Relaxed structures: P-3m1 Nd2O3(0001) on P63mc ZnO(0001)B

3 cells of Nd2O3(0001) on 4 of ZnO(0001)B, with [01-10] along [11-20]; the film is strained by −2.8% and −2.8% in the plane and +3.8% along its normal. The learned potential PET-MAD placed the film on the substrate, for up to three pairs of terminations. DFT then relaxed up to 6 Å on each side of the interface, with the rest of the substrate held and the rest of the film rigid, and the same atoms of each slab alone.

The interface (24 Nd, 72 O and 36 Zn atoms), relaxed in r2SCAN+rVV10:
132
Lattice="6.4641 0 0 3.232 5.5981 0 0 0 61.44" pbc="T T F"
O 6.467 0.006 6.862
Zn 1.461 0.849 7.889
Zn 5.008 0.847 7.887
Zn 3.236 3.92 7.885
O 3.234 1.876 8.32
Zn 6.466 3.741 8.524
O 6.465 1.903 8.78
O 4.874 4.66 8.785
O 8.056 4.659 8.783
Zn 3.234 1.869 10.4
Zn 6.466 1.839 10.73
Zn 4.822 4.685 10.735
Zn 8.108 4.684 10.732
O 1.668 0.968 11.266
O 4.8 0.967 11.265
O 3.234 3.676 11.265
O 6.465 3.735 11.302
Zn 1.616 0.933 13.245
Zn 4.848 0.933 13.245
Zn 3.232 3.732 13.245
Zn 6.464 3.732 13.245
O 3.232 1.866 13.87
O 6.464 1.866 13.87
O 4.848 4.665 13.87
O 8.08 4.665 13.87
Zn 3.232 1.866 15.846
Zn 6.464 1.866 15.846
Zn 4.848 4.665 15.846
Zn 8.08 4.665 15.846
O 1.616 0.933 16.471
O 4.848 0.933 16.471
O 3.232 3.732 16.471
O 6.464 3.732 16.471
Zn 1.616 0.933 18.447
Zn 4.848 0.933 18.447
Zn 3.232 3.732 18.447
Zn 6.464 3.732 18.447
O 3.232 1.866 19.072
O 6.464 1.866 19.072
O 4.848 4.665 19.072
O 8.08 4.665 19.072
Zn 3.232 1.866 21.048
Zn 6.464 1.866 21.048
Zn 4.848 4.665 21.048
Zn 8.08 4.665 21.048
O 1.616 0.933 21.673
O 4.848 0.933 21.673
O 3.232 3.732 21.673
O 6.464 3.732 21.673
Zn 1.616 0.933 23.649
Zn 4.848 0.933 23.649
Zn 3.232 3.732 23.649
Zn 6.464 3.732 23.649
O 3.232 1.866 24.274
O 6.464 1.866 24.274
O 4.848 4.665 24.274
O 8.08 4.665 24.274
Zn 8.08 4.666 26.205
Zn 6.474 1.824 26.252
Zn 3.19 1.881 26.251
Zn 4.881 4.697 26.251
O 1.617 0.935 26.933
O 4.816 0.915 26.851
O 6.497 3.715 26.852
O 3.233 3.771 26.852
Zn 4.726 0.938 28.781
Zn 6.519 3.626 28.783
Zn 3.301 3.837 28.782
Zn 1.617 0.937 28.999
O 6.351 1.805 29.398
O 3.237 1.998 29.401
O 4.96 4.603 29.401
O 8.081 4.668 29.949
O 1.616 0.942 31.294
Nd 5.908 0.904 31.651
Nd 2.673 2.84 31.653
Nd 5.969 4.677 31.652
O 4.852 2.808 32.05
O 3.752 0.631 33.122
O 7.287 2.954 33.122
O 3.508 4.846 33.123
Nd 4.849 2.811 34.603
Nd 1.617 0.945 34.667
Nd 8.082 4.677 34.718
O 5.932 1.005 35.362
O 2.744 2.776 35.364
O 5.872 4.652 35.363
O 1.617 0.945 37.122
O 4.849 2.811 37.122
O 8.081 4.677 37.122
Nd 5.927 0.945 37.823
Nd 2.695 2.811 37.823
Nd 5.927 4.677 37.823
O 3.773 0.945 39.367
O 7.005 2.811 39.367
O 3.773 4.677 39.367
Nd 1.619 0.945 40.912
Nd 4.851 2.811 40.912
Nd 8.083 4.677 40.912
O 5.928 0.945 41.613
O 2.696 2.811 41.613
O 5.928 4.677 41.613
O 1.617 0.945 43.334
O 4.849 2.811 43.334
O 8.081 4.677 43.334
Nd 5.927 0.945 44.035
Nd 2.695 2.811 44.035
Nd 5.927 4.677 44.035
O 3.773 0.945 45.578
O 7.005 2.811 45.578
O 3.773 4.677 45.578
Nd 1.619 0.945 47.124
Nd 4.851 2.811 47.124
Nd 8.083 4.677 47.124
O 5.928 0.945 47.825
O 2.696 2.811 47.825
O 5.928 4.677 47.825
O 1.618 0.946 49.623
O 4.85 2.812 49.623
O 8.082 4.678 49.623
Nd 5.925 0.945 50.375
Nd 2.693 2.811 50.375
Nd 5.925 4.677 50.375
O 3.777 0.952 51.958
O 7.009 2.818 51.958
O 3.777 4.684 51.958
Nd 1.618 0.947 53.568
Nd 4.85 2.813 53.568
Nd 8.082 4.679 53.568
O 5.928 0.946 54.325
O 2.696 2.812 54.325
O 5.928 4.678 54.325

The strained slab of P-3m1 Nd2O3(0001) alone (24 Nd and 36 O atoms), relaxed in r2SCAN+rVV10:
60
Lattice="6.4641 0 0 3.232 5.5981 0 0 0 38.4" pbc="T T F"
O 1.617 0.954 7.596
O 4.849 2.82 7.596
O 8.081 4.686 7.596
Nd 5.926 0.954 8.311
Nd 2.694 2.82 8.311
Nd 5.926 4.686 8.311
O 3.772 0.954 9.863
O 7.004 2.82 9.863
O 3.772 4.686 9.863
Nd 1.617 0.954 11.398
Nd 4.849 2.82 11.398
Nd 8.081 4.686 11.397
O 5.927 0.954 12.102
O 2.695 2.82 12.102
O 5.927 4.686 12.102
O 1.617 0.954 13.848
O 4.849 2.82 13.848
O 8.081 4.686 13.848
Nd 5.927 0.954 14.548
Nd 2.695 2.82 14.548
Nd 5.927 4.686 14.548
O 3.774 0.954 16.092
O 7.006 2.82 16.092
O 3.774 4.686 16.092
Nd 1.619 0.954 17.637
Nd 4.851 2.82 17.637
Nd 8.083 4.686 17.637
O 5.928 0.954 18.338
O 2.696 2.82 18.338
O 5.928 4.686 18.338
O 1.617 0.954 20.06
O 4.849 2.82 20.06
O 8.081 4.686 20.06
Nd 5.927 0.954 20.76
Nd 2.695 2.82 20.76
Nd 5.927 4.686 20.76
O 3.774 0.954 22.304
O 7.006 2.82 22.304
O 3.774 4.686 22.304
Nd 1.619 0.954 23.849
Nd 4.851 2.82 23.849
Nd 8.083 4.686 23.849
O 5.928 0.954 24.55
O 2.696 2.82 24.55
O 5.928 4.686 24.55
O 1.618 0.955 26.348
O 4.85 2.821 26.348
O 8.082 4.687 26.348
Nd 5.925 0.953 27.101
Nd 2.693 2.819 27.101
Nd 5.925 4.686 27.101
O 3.777 0.961 28.684
O 7.009 2.827 28.684
O 3.777 4.693 28.684
Nd 1.618 0.956 30.294
Nd 4.85 2.821 30.294
Nd 8.082 4.688 30.294
O 5.928 0.955 31.051
O 2.696 2.821 31.051
O 5.928 4.687 31.051

The interface (24 Nd, 72 O and 36 Zn atoms), relaxed in r2SCAN+rVV10:
132
Lattice="6.4641 0 0 3.232 5.5981 0 0 0 61.44" pbc="T T F"
Zn 3.262 1.895 6.73
Zn 6.437 1.898 6.735
Zn 4.85 4.635 6.735
O 1.617 0.942 6.99
O 4.85 0.963 7.003
O 3.241 3.739 7.002
O 6.46 3.741 7.006
Zn 4.848 0.887 8.937
Zn 3.189 3.76 8.941
Zn 6.507 3.761 8.943
Zn 1.617 0.937 9.074
O 3.239 1.874 9.616
O 6.459 1.873 9.617
O 4.848 4.663 9.617
O 8.081 4.67 9.655
Zn 3.232 1.866 11.592
Zn 6.464 1.866 11.592
Zn 4.848 4.665 11.592
Zn 8.08 4.665 11.592
O 1.616 0.933 12.217
O 4.848 0.933 12.217
O 3.232 3.732 12.217
O 6.464 3.732 12.217
Zn 1.616 0.933 14.193
Zn 4.848 0.933 14.193
Zn 3.232 3.732 14.193
Zn 6.464 3.732 14.193
O 3.232 1.866 14.818
O 6.464 1.866 14.818
O 4.848 4.665 14.818
O 8.08 4.665 14.818
Zn 3.232 1.866 16.793
Zn 6.464 1.866 16.793
Zn 4.848 4.665 16.793
Zn 8.08 4.665 16.793
O 1.616 0.933 17.419
O 4.848 0.933 17.419
O 3.232 3.732 17.419
O 6.464 3.732 17.419
Zn 1.616 0.933 19.394
Zn 4.848 0.933 19.394
Zn 3.232 3.732 19.394
Zn 6.464 3.732 19.394
O 3.232 1.866 20.02
O 6.464 1.866 20.02
O 4.848 4.665 20.02
O 8.08 4.665 20.02
Zn 3.232 1.866 21.995
Zn 6.464 1.866 21.995
Zn 4.848 4.665 21.995
Zn 8.08 4.665 21.995
O 1.616 0.933 22.621
O 4.848 0.933 22.621
O 3.232 3.732 22.621
O 6.464 3.732 22.621
Zn 1.584 0.939 24.554
Zn 4.885 0.92 24.605
Zn 6.52 3.725 24.602
Zn 3.184 3.755 24.581
O 3.229 1.86 25.107
O 4.856 4.653 25.101
O 6.48 1.87 25.302
O 8.084 4.686 25.368
Zn 3.115 1.817 27.02
Zn 4.839 4.669 27.016
Zn 6.587 1.837 27.299
Zn 8.119 4.675 27.416
O 1.684 0.82 27.841
O 3.305 3.652 27.757
O 4.774 1.077 27.916
O 6.391 3.76 27.926
Zn 4.678 2.755 28.965
Nd 6.037 5.538 30.001
O 4.911 3.535 30.622
O 1.74 1.715 30.82
O 8.133 5.487 30.782
Nd 6.051 1.661 31.843
Nd 2.708 3.598 31.803
O 4.051 2.054 33.218
O 7.251 3.341 33.228
O 3.563 5.456 33.22
Nd 1.734 1.759 34.808
Nd 4.959 3.615 34.784
Nd 8.196 5.483 34.813
O 6.042 1.751 35.523
O 2.807 3.619 35.531
O 6.04 5.487 35.453
O 1.732 1.753 37.25
O 4.965 3.619 37.25
O 8.197 5.485 37.25
Nd 6.042 1.752 37.95
Nd 2.81 3.618 37.95
Nd 6.042 5.484 37.95
O 3.889 1.753 39.494
O 7.121 3.619 39.494
O 3.889 5.485 39.494
Nd 1.734 1.753 41.039
Nd 4.966 3.619 41.039
Nd 8.198 5.485 41.039
O 6.044 1.753 41.74
O 2.812 3.619 41.74
O 6.044 5.485 41.74
O 1.732 1.753 43.462
O 4.965 3.619 43.462
O 8.197 5.485 43.462
Nd 6.042 1.752 44.162
Nd 2.81 3.618 44.162
Nd 6.042 5.484 44.162
O 3.889 1.753 45.706
O 7.121 3.619 45.706
O 3.889 5.485 45.706
Nd 1.734 1.753 47.251
Nd 4.966 3.619 47.251
Nd 8.198 5.485 47.251
O 6.044 1.753 47.952
O 2.812 3.619 47.952
O 6.044 5.485 47.952
O 1.734 1.754 49.75
O 4.966 3.62 49.75
O 8.198 5.486 49.75
Nd 6.04 1.752 50.502
Nd 2.808 3.618 50.502
Nd 6.04 5.484 50.502
O 3.893 1.76 52.086
O 7.125 3.625 52.086
O 3.893 5.492 52.086
Nd 1.734 1.754 53.696
Nd 4.966 3.62 53.696
Nd 8.198 5.486 53.696
O 6.043 1.754 54.453
O 2.811 3.62 54.453
O 6.043 5.486 54.453
